Relaxed surfaces of Pr2ZrS5 (Pnma)

Miller indices refer to the conventional cell with roughly a = 11.5 Å, b = 8.1 Å, c = 7.4 Å. A slab's termination, or an adsorbate's site, needn't be the most stable one. Unless it was free, the lattice is the bulk crystal's, which may come from another functional.

A (011) slab (16 Pr, 40 S and 8 Zr atoms), relaxed in r2SCAN+rVV10:
64
Lattice="10.9468 0 0 0 11.5958 0 0 0 25.9882" pbc="T T F"
Pr 1.603 2.093 8.12
Pr 7.076 3.705 8.12
S 9.653 2.329 8.186
S 4.18 3.469 8.186
S 6.538 0.902 8.272
S 1.064 4.896 8.272
S 5.567 6.476 8.96
S 0.094 10.917 8.96
S 8.691 5.832 9.116
S 3.218 11.562 9.116
Zr 8.656 0.269 9.502
Zr 3.183 5.529 9.502
S 2.721 8.074 9.685
S 8.194 9.319 9.685
Pr 10.682 7.781 9.925
Pr 5.209 9.612 9.925
Pr 4.715 1.878 10.6
Pr 10.189 3.919 10.6
S 1.804 2.413 10.835
S 7.277 3.385 10.835
Zr 6.806 5.915 11.141
Zr 1.332 11.478 11.141
S 6.767 0.06 11.397
S 1.293 5.738 11.397
S 9.848 1.03 11.533
S 4.374 4.768 11.533
S 9.036 6.639 12.176
S 3.563 10.755 12.176
S 5.734 7.991 12.292
S 0.26 9.403 12.292
Pr 2.747 7.829 12.607
Pr 8.221 9.565 12.607
Pr 7.716 2.031 13.381
Pr 2.243 3.767 13.381
S 4.73 2.193 13.696
S 10.203 3.605 13.696
S 1.427 0.841 13.812
S 6.9 4.957 13.812
S 0.616 6.828 14.455
S 6.089 10.565 14.455
S 3.697 5.858 14.591
S 9.17 11.536 14.591
Zr 3.658 0.118 14.847
Zr 9.131 5.68 14.847
S 8.66 8.211 15.153
S 3.186 9.183 15.153
Pr 5.748 7.676 15.388
Pr 0.275 9.717 15.388
Pr 10.728 1.983 16.063
Pr 5.254 3.815 16.063
S 7.742 2.276 16.304
S 2.269 3.522 16.304
Zr 1.807 6.066 16.486
Zr 7.281 11.327 16.486
S 1.772 0.034 16.872
S 7.245 5.764 16.872
S 4.896 0.678 17.028
S 10.369 5.119 17.028
S 3.926 6.699 17.716
S 9.399 10.694 17.716
S 0.81 8.127 17.803
S 6.284 9.267 17.803
Pr 8.861 7.891 17.868
Pr 3.387 9.503 17.868

A (011) slab with CO added as an adsorbate (1 C, 1 O, 16 Pr, 40 S and 8 Zr atoms), relaxed in r2SCAN+rVV10 with the first 44 atoms held:
66
Lattice="10.9468 0 0 0 11.5958 0 0 0 25.9882" pbc="T T F"
Pr 1.603 2.093 6.87
S 9.653 2.329 6.936
S 4.18 3.469 6.936
Pr 7.076 3.705 6.87
S 6.538 0.902 7.022
S 1.064 4.896 7.022
S 5.567 6.476 7.71
S 0.094 10.917 7.71
S 8.691 5.832 7.866
S 3.218 11.562 7.866
Zr 8.656 0.269 8.252
Zr 3.183 5.529 8.252
S 2.721 8.074 8.435
S 8.194 9.319 8.435
Pr 10.682 7.781 8.675
Pr 5.209 9.612 8.675
Pr 4.715 1.878 9.35
Pr 10.189 3.919 9.35
S 1.804 2.413 9.585
S 7.277 3.385 9.585
Zr 6.806 5.915 9.891
Zr 1.332 11.478 9.891
S 6.767 0.06 10.147
S 1.293 5.738 10.147
S 9.848 1.03 10.283
S 4.374 4.768 10.283
S 9.036 6.639 10.926
S 3.563 10.755 10.926
S 5.734 7.991 11.042
S 0.26 9.403 11.042
Pr 2.747 7.829 11.357
Pr 8.221 9.565 11.357
Pr 7.716 2.031 12.131
Pr 2.243 3.767 12.131
S 4.73 2.193 12.446
S 10.203 3.605 12.446
S 1.427 0.841 12.562
S 6.9 4.957 12.562
S 0.616 6.828 13.205
S 6.089 10.565 13.205
S 3.697 5.858 13.341
S 9.17 11.536 13.341
Zr 3.658 0.118 13.597
Zr 9.131 5.68 13.597
S 8.659 8.212 13.903
S 3.183 9.184 13.902
Pr 5.744 7.682 14.137
Pr 0.278 9.712 14.136
Pr 10.727 1.991 14.809
Pr 5.255 3.822 14.816
S 7.751 2.282 15.05
S 2.271 3.514 15.053
Zr 1.809 6.055 15.235
Zr 7.287 11.334 15.233
S 1.778 0.035 15.613
S 7.247 5.77 15.622
S 4.914 0.728 15.76
S 10.369 5.107 15.774
S 3.929 6.66 16.472
S 9.401 10.696 16.467
Pr 8.854 7.894 16.618
S 0.805 8.114 16.554
S 6.281 9.276 16.552
Pr 3.375 9.468 16.652
C 3.367 0.072 18.365
O 3.285 1.043 18.932

A (011) slab with CO added as an adsorbate (1 C, 1 O, 16 Pr, 40 S and 8 Zr atoms), relaxed in r2SCAN+rVV10 with the first 44 atoms held:
66
Lattice="10.9468 0 0 0 11.5958 0 0 0 25.9882" pbc="T T F"
Pr 1.603 2.093 6.87
S 9.653 2.329 6.936
S 4.18 3.469 6.936
Pr 7.076 3.705 6.87
S 6.538 0.902 7.022
S 1.064 4.896 7.022
S 5.567 6.476 7.71
S 0.094 10.917 7.71
S 8.691 5.832 7.866
S 3.218 11.562 7.866
Zr 8.656 0.269 8.252
Zr 3.183 5.529 8.252
S 2.721 8.074 8.435
S 8.194 9.319 8.435
Pr 10.682 7.781 8.675
Pr 5.209 9.612 8.675
Pr 4.715 1.878 9.35
Pr 10.189 3.919 9.35
S 1.804 2.413 9.585
S 7.277 3.385 9.585
Zr 6.806 5.915 9.891
Zr 1.332 11.478 9.891
S 6.767 0.06 10.147
S 1.293 5.738 10.147
S 9.848 1.03 10.283
S 4.374 4.768 10.283
S 9.036 6.639 10.926
S 3.563 10.755 10.926
S 5.734 7.991 11.042
S 0.26 9.403 11.042
Pr 2.747 7.829 11.357
Pr 8.221 9.565 11.357
Pr 7.716 2.031 12.131
Pr 2.243 3.767 12.131
S 4.73 2.193 12.446
S 10.203 3.605 12.446
S 1.427 0.841 12.562
S 6.9 4.957 12.562
S 0.616 6.828 13.205
S 6.089 10.565 13.205
S 3.697 5.858 13.341
S 9.17 11.536 13.341
Zr 3.658 0.118 13.597
Zr 9.131 5.68 13.597
S 8.65 8.211 13.899
S 3.186 9.181 13.903
Pr 5.755 7.676 14.14
Pr 0.268 9.708 14.137
Pr 10.73 1.982 14.81
Pr 5.257 3.813 14.812
S 7.742 2.273 15.054
S 2.271 3.521 15.055
Zr 1.812 6.065 15.235
Zr 7.278 11.324 15.234
S 1.77 0.03 15.62
S 7.249 5.755 15.622
S 4.894 0.678 15.778
S 10.372 5.12 15.781
S 3.93 6.701 16.466
S 9.405 10.704 16.464
Pr 8.883 7.849 16.65
S 0.82 8.125 16.558
S 6.286 9.272 16.554
Pr 3.39 9.504 16.616
C 8.42 9.267 18.976
O 8.178 9.996 19.802

A (011) slab (16 Pr, 40 S and 8 Zr atoms), relaxed in HSE06+D4 with the first 44 atoms held:
64
Lattice="10.9468 0 0 0 11.5958 0 0 0 25.9882" pbc="T T F"
Pr 1.603 2.093 6.87
S 9.653 2.329 6.936
S 4.18 3.469 6.936
Pr 7.076 3.705 6.87
S 6.538 0.902 7.022
S 1.064 4.896 7.022
S 5.567 6.476 7.71
S 0.094 10.917 7.71
S 8.691 5.832 7.866
S 3.218 11.562 7.866
Zr 8.656 0.269 8.252
Zr 3.183 5.529 8.252
S 2.721 8.074 8.435
S 8.194 9.319 8.435
Pr 10.682 7.781 8.675
Pr 5.209 9.612 8.675
Pr 4.715 1.878 9.35
Pr 10.189 3.919 9.35
S 1.804 2.413 9.585
S 7.277 3.385 9.585
Zr 6.806 5.915 9.891
Zr 1.332 11.478 9.891
S 6.767 0.06 10.147
S 1.293 5.738 10.147
S 9.848 1.03 10.283
S 4.374 4.768 10.283
S 9.036 6.639 10.926
S 3.563 10.755 10.926
S 5.734 7.991 11.042
S 0.26 9.403 11.042
Pr 2.747 7.829 11.357
Pr 8.221 9.565 11.357
Pr 7.716 2.031 12.131
Pr 2.243 3.767 12.131
S 4.73 2.193 12.446
S 10.203 3.605 12.446
S 1.427 0.841 12.562
S 6.9 4.957 12.562
S 0.616 6.828 13.205
S 6.089 10.565 13.205
S 3.697 5.858 13.341
S 9.17 11.536 13.341
Zr 3.658 0.118 13.597
Zr 9.131 5.68 13.597
S 8.666 8.204 13.876
S 3.193 9.189 13.876
Pr 5.754 7.676 14.106
Pr 0.281 9.717 14.106
Pr 10.737 1.979 14.777
Pr 5.263 3.819 14.777
S 7.741 2.266 15.021
S 2.268 3.532 15.021
Zr 1.81 6.069 15.213
Zr 7.283 11.324 15.213
S 1.785 0.027 15.582
S 7.258 5.771 15.582
S 4.902 0.666 15.75
S 10.375 5.132 15.75
S 3.923 6.725 16.417
S 9.396 10.669 16.417
S 0.815 8.131 16.5
S 6.289 9.263 16.5
Pr 8.863 7.893 16.577
Pr 3.389 9.501 16.577

A (011) slab with CO added as an adsorbate (1 C, 1 O, 16 Pr, 40 S and 8 Zr atoms), relaxed in HSE06+D4 with the first 44 atoms held:
66
Lattice="10.9468 0 0 0 11.5958 0 0 0 25.9882" pbc="T T F"
Pr 1.603 2.093 6.87
S 9.653 2.329 6.936
S 4.18 3.469 6.936
Pr 7.076 3.705 6.87
S 6.538 0.902 7.022
S 1.064 4.896 7.022
S 5.567 6.476 7.71
S 0.094 10.917 7.71
S 8.691 5.832 7.866
S 3.218 11.562 7.866
Zr 8.656 0.269 8.252
Zr 3.183 5.529 8.252
S 2.721 8.074 8.435
S 8.194 9.319 8.435
Pr 10.682 7.781 8.675
Pr 5.209 9.612 8.675
Pr 4.715 1.878 9.35
Pr 10.189 3.919 9.35
S 1.804 2.413 9.585
S 7.277 3.385 9.585
Zr 6.806 5.915 9.891
Zr 1.332 11.478 9.891
S 6.767 0.06 10.147
S 1.293 5.738 10.147
S 9.848 1.03 10.283
S 4.374 4.768 10.283
S 9.036 6.639 10.926
S 3.563 10.755 10.926
S 5.734 7.991 11.042
S 0.26 9.403 11.042
Pr 2.747 7.829 11.357
Pr 8.221 9.565 11.357
Pr 7.716 2.031 12.131
Pr 2.243 3.767 12.131
S 4.73 2.193 12.446
S 10.203 3.605 12.446
S 1.427 0.841 12.562
S 6.9 4.957 12.562
S 0.616 6.828 13.205
S 6.089 10.565 13.205
S 3.697 5.858 13.341
S 9.17 11.536 13.341
Zr 3.658 0.118 13.597
Zr 9.131 5.68 13.597
S 8.666 8.205 13.87
S 3.19 9.192 13.871
Pr 5.75 7.684 14.106
Pr 0.285 9.711 14.105
Pr 10.735 1.981 14.772
Pr 5.263 3.825 14.777
S 7.747 2.269 15.022
S 2.263 3.53 15.025
Zr 1.813 6.067 15.213
Zr 7.29 11.326 15.209
S 1.791 0.029 15.569
S 7.259 5.774 15.579
S 4.917 0.703 15.734
S 10.372 5.139 15.752
S 3.933 6.689 16.425
S 9.406 10.672 16.419
S 0.817 8.124 16.505
S 6.292 9.269 16.502
Pr 8.863 7.896 16.572
Pr 3.386 9.469 16.604
C 3.339 0.074 18.356
O 3.256 1.042 18.915

A (011) slab with CO added as an adsorbate (1 C, 1 O, 16 Pr, 40 S and 8 Zr atoms), relaxed in HSE06+D4 with the first 44 atoms held:
66
Lattice="10.9468 0 0 0 11.5958 0 0 0 25.9882" pbc="T T F"
Pr 1.603 2.093 6.87
S 9.653 2.329 6.936
S 4.18 3.469 6.936
Pr 7.076 3.705 6.87
S 6.538 0.902 7.022
S 1.064 4.896 7.022
S 5.567 6.476 7.71
S 0.094 10.917 7.71
S 8.691 5.832 7.866
S 3.218 11.562 7.866
Zr 8.656 0.269 8.252
Zr 3.183 5.529 8.252
S 2.721 8.074 8.435
S 8.194 9.319 8.435
Pr 10.682 7.781 8.675
Pr 5.209 9.612 8.675
Pr 4.715 1.878 9.35
Pr 10.189 3.919 9.35
S 1.804 2.413 9.585
S 7.277 3.385 9.585
Zr 6.806 5.915 9.891
Zr 1.332 11.478 9.891
S 6.767 0.06 10.147
S 1.293 5.738 10.147
S 9.848 1.03 10.283
S 4.374 4.768 10.283
S 9.036 6.639 10.926
S 3.563 10.755 10.926
S 5.734 7.991 11.042
S 0.26 9.403 11.042
Pr 2.747 7.829 11.357
Pr 8.221 9.565 11.357
Pr 7.716 2.031 12.131
Pr 2.243 3.767 12.131
S 4.73 2.193 12.446
S 10.203 3.605 12.446
S 1.427 0.841 12.562
S 6.9 4.957 12.562
S 0.616 6.828 13.205
S 6.089 10.565 13.205
S 3.697 5.858 13.341
S 9.17 11.536 13.341
Zr 3.658 0.118 13.597
Zr 9.131 5.68 13.597
S 8.658 8.204 13.867
S 3.193 9.189 13.87
Pr 5.762 7.679 14.108
Pr 0.276 9.705 14.107
Pr 10.736 1.971 14.773
Pr 5.264 3.824 14.773
S 7.734 2.259 15.025
S 2.262 3.536 15.024
Zr 1.816 6.076 15.213
Zr 7.283 11.314 15.213
S 1.784 0.026 15.578
S 7.263 5.761 15.58
S 4.897 0.648 15.756
S 10.376 5.148 15.757
S 3.936 6.724 16.418
S 9.415 10.68 16.411
S 0.832 8.134 16.51
S 6.297 9.264 16.505
Pr 8.892 7.855 16.602
Pr 3.4 9.503 16.57
C 8.437 9.277 18.951
O 8.205 10.011 19.767
